Relaxed structures from a DFT study of the aqueous equilibrium [WO(O2)2(OH)(H2O)]⁻ ⇌ [WO(O2)2(OH)2]²⁻ + H⁺; ligand, in any protonation state: peroxide

They can include metastable forms and fragments. Learned potentials proposed many of the starting structures.

A dissolved species (6 O and 1 W atoms, charge -2, singlet), relaxed in B3LYP-D4 in a continuum of water:
7
pbc="F F F"
W 0.093 0.055 -0.168
O -0.588 -1.589 0.661
O 0.014 -1.945 -0.649
O 0.005 1.955 0.619
O -0.593 0.893 1.468
O -0.787 0.527 -1.627
O 1.856 0.103 -0.304

A dissolved species (2 H, 7 O and 1 W atoms, charge -2, singlet), relaxed in B3LYP-D4 in a continuum of water:
10
pbc="F F F"
W -0.049 -0.39 0.366
O 1.669 -1.231 -0.127
O 1.891 0.133 0.399
O -1.928 -0.788 -0.185
O -0.987 -1.876 -0.529
O -0.017 0.575 -1.505
O -0.592 1.44 0.998
O -0.138 -0.945 2.024
H 0.811 1.041 -1.682
H -0.659 2.041 0.242

A dissolved species (4 H, 8 O and 1 W atoms, charge -2, singlet), relaxed in B3LYP-D4 in a continuum of water:
13
pbc="F F F"
W -0.089 0.439 0.521
O 1.362 -1.999 -0.518
O 1.351 -0.552 -0.605
O -1.004 2.099 1.103
O -1.874 0.936 1.242
O 0.649 -0.064 2.029
O -1.04 0.638 -1.325
O -0.939 -1.438 0.436
O 1.229 1.843 -0.022
H 0.439 -2.157 -0.165
H 2.045 1.435 -0.351
H -1.593 -1.454 -0.279
H -0.537 0.275 -2.067

A dissolved species (2 H, 7 O and 1 W atoms, charge -2, singlet), relaxed in B3LYP-D4 in a continuum of water:
10
pbc="F F F"
W -0.263 -0.375 -0.063
O -0.115 2.486 0.806
O -1.112 1.446 0.593
O 0.665 -1.643 1.14
O 0.189 -0.446 1.849
O 0.811 0.724 -0.975
O -1.963 -0.684 -0.45
O 0.154 -1.838 -1.424
H 0.528 2.264 0.093
H 1.107 -1.933 -1.57

A dissolved species (6 O and 1 W atoms, charge -2, singlet), relaxed in B3LYP-D4 in a continuum of water:
7
pbc="F F F"
W -0.152 -0.229 -0.018
O 1.066 0.263 -1.511
O 1.863 0.037 -0.272
O -0.034 1.447 1.067
O -1.401 0.845 1.067
O -1.408 -0.642 -1.223
O 0.066 -1.721 0.89

A dissolved species (2 H, 7 O and 1 W atoms, charge -2, singlet), relaxed in B3LYP-D4 in a continuum of water:
10
pbc="F F F"
W 0.342 -0.348 0.494
O -0.917 2.204 1.221
O -0.489 0.956 1.825
O 0.478 -1.372 -2.251
O 0.586 -1.837 -0.881
O 0.078 -1.627 1.71
O -0.802 0.392 -0.723
O 1.976 0.335 0.437
H -0.134 -0.602 -2.133
H -1.117 1.899 0.3

A dissolved species (6 O and 1 W atoms, charge -2, singlet), relaxed in B3LYP-D4 in a continuum of water:
7
pbc="F F F"
W 0.204 -0.072 -0.218
O 0.089 -0.283 1.818
O 1.114 0.707 1.339
O -1.63 0.845 -0.184
O -1.623 -0.538 -0.773
O 0.889 -1.662 -0.579
O 0.957 1.003 -1.404

A dissolved species (2 H, 7 O and 1 W atoms, charge -2, singlet), relaxed in B3LYP-D4 in a continuum of water:
10
pbc="F F F"
W 0.001 0.491 0.099
O 0.331 -0.912 2.648
O 0.242 0.449 2.144
O -0.211 -0.379 -2.689
O 0.039 0.83 -1.921
O 0.359 2.239 0.246
O 1.233 -0.814 0.01
O -1.689 -0.068 0.12
H 0.872 -1.345 1.951
H -1.176 -0.492 -2.607

A dissolved species (4 H, 8 O and 1 W atoms, charge -2, singlet), relaxed in B3LYP-D4 in a continuum of water:
13
pbc="F F F"
W -0.295 0.288 0.228
O 0.937 -0.658 -1.184
O 0.269 -1.235 -2.343
O -1.123 1.8 1.203
O -1.34 0.538 1.891
O 0.348 1.91 -0.792
O -0.202 -1.588 1.008
O 1.543 0.453 1.101
O -1.603 -0.128 -0.886
H -0.595 -1.637 1.891
H 1.811 -0.356 1.559
H -0.67 -0.996 -2.163
H 0.92 1.608 -1.513

A dissolved species (2 H, 7 O and 1 W atoms, charge -2, singlet), relaxed in B3LYP-D4 in a continuum of water:
10
pbc="F F F"
W -0.191 -0.203 -0.316
O -0.088 -2.163 -0.269
O -0.685 -1.669 0.99
O 0.8 -0.267 -2.01
O 0.635 1.139 -1.586
O 1.619 -0.149 0.669
O -1.822 0.004 -0.927
O -0.533 1.23 1.071
H -1.432 1.581 0.995
H 1.696 0.498 1.383

A dissolved species (2 H, 7 O and 1 W atoms, charge -2, singlet), relaxed in B3LYP-D4 in a continuum of water:
10
pbc="F F F"
W -0.646 0.186 -0.211
O 1.159 -0.051 2.174
O 0.253 0.903 1.546
O -2.002 -0.232 -1.733
O -0.59 -0.384 -2.095
O -1.294 1.838 -0.154
O 1.316 -0.145 -0.451
O -1.404 -1.084 0.759
H 1.674 -0.349 1.392
H 1.534 -0.682 -1.228

A dissolved species (2 H, 7 O and 1 W atoms, charge -2, singlet), relaxed in B3LYP-D4 in a continuum of water:
10
pbc="F F F"
W -0.285 0.024 -0.497
O 0.08 0.333 2.451
O 0.838 0.504 1.226
O -1.688 -0.555 -1.907
O -0.292 -0.668 -2.339
O -1.03 1.621 -0.428
O 1.639 0.096 -1.032
O -0.971 -1.209 0.602
H -0.498 -0.426 2.19
H 2.205 0.279 -0.265

A dissolved species with 12 outer waters (26 H, 19 O and 1 W atoms, charge -2, singlet), relaxed in B3LYP-D4 in a continuum of water:
46
pbc="F F F"
W 0.601 -1.091 1.235
O 1.803 -2.126 0.044
O 2.163 -0.7 0.027
O -1.211 -1.464 1.96
O -0.546 -2.671 1.44
O -0.518 -0.703 -0.563
O 0.307 0.87 1.542
O 1.531 -1.202 2.697
H 0.028 -0.705 -1.362
H -0.269 1.302 0.88
O -3.144 2.047 1.821
H -2.489 1.959 2.551
H -2.598 2.025 1.003
O -0.903 -2.628 -3.83
H -1.484 -2.58 -3.036
H 0.002 -2.482 -3.474
O -1.152 1.563 3.729
H -0.537 1.291 3.001
H -0.744 2.348 4.123
O 2.487 2.418 2.06
H 2.334 3.265 1.615
H 1.679 1.877 1.862
O 4.808 1.622 -1.797
H 4.825 2.59 -1.822
H 4.685 1.393 -0.84
O -2.343 -2.473 -1.45
H -3.201 -1.995 -1.405
H -1.69 -1.838 -1.049
O 2.292 0.532 -2.442
H 2.154 0.154 -1.545
H 3.182 0.943 -2.372
O 4.348 0.8 0.789
H 3.771 1.452 1.253
H 3.719 0.078 0.574
O -3.834 -0.612 1.496
H -3.666 0.351 1.645
H -2.942 -1.015 1.563
O -1.629 1.656 -0.464
H -1.238 2.222 -1.145
H -1.261 0.729 -0.618
O 1.679 -2.241 -2.796
H 1.964 -1.31 -2.905
H 1.649 -2.351 -1.822
O -4.687 -0.972 -1.053
H -4.428 -0.824 -0.105
H -5.494 -1.506 -1.014

A dissolved species with 12 outer waters (26 H, 19 O and 1 W atoms, charge -2, singlet), relaxed in B3LYP-D4 in a continuum of water:
46
pbc="F F F"
W -0.202 0.762 -0.657
O 1.496 0.651 -1.695
O 1.627 1.524 -0.512
O -2.109 0.477 -1.148
O -1.185 -0.117 -2.126
O -0.58 2.552 -1.701
O -0.763 1.79 0.941
O 0.066 -0.675 0.332
H 0.184 3.144 -1.735
H -1.348 2.549 0.753
O 1.753 -2.876 -0.126
H 1.062 -2.21 0.074
H 2.507 -2.316 -0.434
O -4.259 2.139 1.343
H -3.649 2.635 0.761
H -4.05 1.191 1.188
O 4.238 0.23 1.419
H 3.394 0.056 1.909
H 4.924 -0.219 1.934
O 1.842 -0.413 2.546
H 1.333 -0.615 1.735
H 1.217 0.163 3.04
O -1.588 -1.444 2.431
H -1.483 -2.376 2.677
H -0.953 -1.294 1.695
O 3.62 -1.036 -0.985
H 3.899 -0.593 -0.148
H 2.901 -0.464 -1.329
O -0.438 0.955 3.504
H -0.901 0.097 3.427
H -0.564 1.344 2.602
O -2.526 3.689 -0.324
H -2.328 4.623 -0.164
H -1.813 3.357 -0.949
O -3.72 -0.594 0.825
H -3.169 -0.396 0.037
H -3.069 -0.947 1.471
O 0.618 -4.189 -2.207
H 1.088 -3.758 -1.446
H 0.571 -5.129 -1.976
O -1.826 -2.852 -1.84
H -1.57 -1.912 -1.937
H -0.992 -3.35 -1.989
O 1.995 2.16 -3.963
H 2.948 2.049 -4.1
H 1.801 1.639 -3.151

A dissolved species with 12 outer waters (24 H, 18 O and 1 W atoms, charge -2, singlet), relaxed in B3LYP-D4 in a continuum of water:
43
pbc="F F F"
W -1.159 -0.975 0.424
O -2.29 -2.561 0.317
O -1.592 -2.423 -0.978
O -0.948 0.279 2.034
O -1.897 -0.834 2.229
O -1.676 0.343 -0.64
O 0.576 -1.328 0.383
O 2.145 -3.554 0.433
H 1.624 -2.717 0.489
H 2.159 -3.899 1.339
O 0.075 -4.596 -1.147
H -0.537 -3.822 -1.088
H 0.838 -4.337 -0.583
O 0.936 -4.802 -3.739
H 1.135 -3.901 -4.032
H 0.63 -4.699 -2.802
O 0.101 2.491 -0.694
H 0.937 2.001 -0.484
H -0.562 1.768 -0.768
O -3.439 -1.881 -2.974
H -3.305 -0.92 -3.109
H -2.807 -2.099 -2.25
O 2.247 0.862 -0.153
H 1.699 0.059 -0.011
H 2.682 1.009 0.721
O 3.369 1.117 2.365
H 2.553 0.992 2.918
H 3.673 2.014 2.569
O 0.128 3.658 -3.188
H 0.153 3.252 -2.287
H 0.815 4.341 -3.168
O 0.37 3.504 3.9
H 1.12 4.053 3.624
H -0.192 3.408 3.088
O -1.227 2.993 1.742
H -0.71 3.004 0.906
H -1.342 2.028 1.902
O -2.758 0.878 -3.09
H -2.367 0.755 -2.193
H -3.479 1.512 -2.962
O 1.083 0.799 3.816
H 0.858 1.75 3.945
H 0.383 0.479 3.199

A dissolved species with 12 outer waters (24 H, 18 O and 1 W atoms, charge -2, singlet), relaxed in B3LYP-D4 in a continuum of water:
43
pbc="F F F"
W -0.097 -0.227 0.495
O -0.581 -1.66 1.723
O -0.442 -2.264 0.381
O 0.227 1.734 0.976
O -0.267 0.895 2.088
O -1.348 0.143 -0.697
O 1.54 -0.387 -0.177
O 2.821 2.676 1.229
H 1.926 2.268 1.256
H 2.824 3.106 0.347
O 2.405 3.722 -1.377
H 2.423 2.836 -1.802
H 1.45 3.861 -1.193
O -0.553 1.763 -2.826
H 0.406 1.547 -2.833
H -0.916 1.132 -2.166
O -2.385 5.594 -0.616
H -1.922 6.44 -0.527
H -1.665 4.924 -0.706
O 3.65 -1.898 0.648
H 2.942 -1.286 0.331
H 4.262 -1.982 -0.099
O 2.153 1.127 -2.385
H 2.756 0.646 -2.972
H 2 0.536 -1.607
O -0.398 3.707 -0.864
H -0.368 3.105 -0.09
H -0.524 3.092 -1.629
O -4.011 -0.497 -0.682
H -3.076 -0.184 -0.721
H -4.346 -0.397 -1.586
O 1.276 -4.518 3.46
H 1.737 -5.352 3.63
H 1.458 -4.319 2.507
O -3.035 -3.046 -0.045
H -3.478 -2.206 -0.301
H -2.085 -2.79 0.054
O 1.706 -3.907 0.821
H 2.47 -3.29 0.764
H 0.928 -3.337 0.605
O -3.777 -3.642 2.529
H -3.539 -3.438 1.589
H -4.546 -4.227 2.467
